Relaxed crystal structures

SrCu2SiO4 (I-42m), relaxed in r2SCAN:
{"group": "I-42m", "cell": {"a": 5.337, "c": 6.689}, "sites": [["Sr", "2b", 0, 0, 0.5], ["Si", "2a", 0, 0, 0], ["Cu", "4d", 0, 0.5, 0.25], ["O", "8i", 0.1769, 0.1769, 0.1434]]}

Li3Sr2CuSi2O8 (P2), relaxed in r2SCAN:
{"group": "P2", "cell": {"a": 5.2, "b": 6.702, "c": 5.189, "beta": 89.9}, "sites": [["Si", "1a", 0, 0, 0], ["Si", "1d", 0.5, 0.5131, 0.5], ["Sr", "1a", 0, 0.5066, 0], ["Sr", "1d", 0.5, 0.0061, 0.5], ["Cu", "1b", 0, 0.2467, 0.5], ["Li", "1b", 0, 0.757, 0.5], ["Li", "1c", 0.5, 0.2573, 0], ["Li", "1c", 0.5, 0.7549, 0], ["O", "2e", 0.188, 0.1446, 0.1745], ["O", "2e", 0.1828, 0.8593, 0.8181], ["O", "2e", 0.6846, 0.6541, 0.68], ["O", "2e", 0.6713, 0.3697, 0.308]]}

Li3Sr2CuSi2O8 (P21212), relaxed in r2SCAN:
{"group": "P2_12_12", "cell": {"a": 5.216, "b": 5.199, "c": 13.411}, "sites": [["Cu", "2a", 0, 0, 0.9833], ["Li", "2a", 0, 0, 0.2537], ["Li", "2a", 0, 0, 0.5002], ["Li", "2a", 0, 0, 0.7481], ["Si", "2b", 0, 0.5, 0.867], ["Si", "2b", 0, 0.5, 0.376], ["Sr", "2b", 0, 0.5, 0.1284], ["Sr", "2b", 0, 0.5, 0.6225], ["O", "4c", 0.1768, 0.6841, 0.9398], ["O", "4c", 0.1856, 0.322, 0.7971], ["O", "4c", 0.1807, 0.6834, 0.4472], ["O", "4c", 0.1837, 0.3191, 0.3052]]}

Sr2Cu3TaO6 (P63/mcm), relaxed in r2SCAN:
{"group": "P6_3/mcm", "cell": {"a": 6.208, "c": 11.503}, "sites": [["Ta", "2b", 0, 0, 0], ["Sr", "4d", "1/3", "2/3", 0], ["Cu", "6g", 0.2654, 0, 0.25], ["O", "12k", 0.2737, 0, 0.0924]]}

Li2SrO2 (Pnma), relaxed in r2SCAN:
{"group": "Pnma", "cell": {"a": 7.816, "b": 3.337, "c": 8.46}, "sites": [["Sr", "4c", 0.2471, 0.25, 0.3146], ["Li", "4c", 0.0479, 0.25, 0.5971], ["Li", "4c", 0.0906, 0.25, 0.0462], ["O", "4c", 0.4944, 0.25, 0.6661], ["O", "4c", 0.3373, 0.25, 0.0263]]}

Sr3Cu2Sc2O5Te2 (I4/mmm), relaxed in r2SCAN:
{"group": "I4/mmm", "cell": {"a": 4.156, "c": 28.055}, "sites": [["Sr", "2b", 0, 0, 0.5], ["Sr", "4e", 0, 0, 0.3683], ["Sc", "4e", 0, 0, 0.0699], ["Cu", "4d", 0, 0.5, 0.25], ["Te", "4e", 0, 0, 0.1921], ["O", "8g", 0, 0.5, 0.0783], ["O", "2a", 0, 0, 0]]}

BaSr2Cu2Sc2O5Te2 (I4/mmm), relaxed in r2SCAN:
{"group": "I4/mmm", "cell": {"a": 4.18, "c": 28.121}, "sites": [["Ba", "2b", 0, 0, 0.5], ["Sr", "4e", 0, 0, 0.3672], ["Sc", "4e", 0, 0, 0.0709], ["Cu", "4d", 0, 0.5, 0.25], ["Te", "4e", 0, 0, 0.1926], ["O", "8g", 0, 0.5, 0.0799], ["O", "2a", 0, 0, 0]]}

NaBaSr2CuSc2O5Te2 (Cmme), relaxed in r2SCAN:
{"group": "Cmme", "cell": {"a": 5.938, "b": 29.159, "c": 5.972}, "sites": [["Cu", "4a", 0.25, 0, 0], ["Na", "4b", 0.25, 0, 0.5], ["Ba", "4g", 0, 0.25, 0.751], ["Sr", "8m", 0, 0.1229, 0.7481], ["Sc", "8m", 0, 0.1819, 0.2498], ["Te", "8m", 0, 0.0636, 0.2251], ["O", "4g", 0, 0.25, 0.2597], ["O", "8j", 0.25, 0.1749, 0], ["O", "8k", 0.25, 0.1722, 0.5]]}
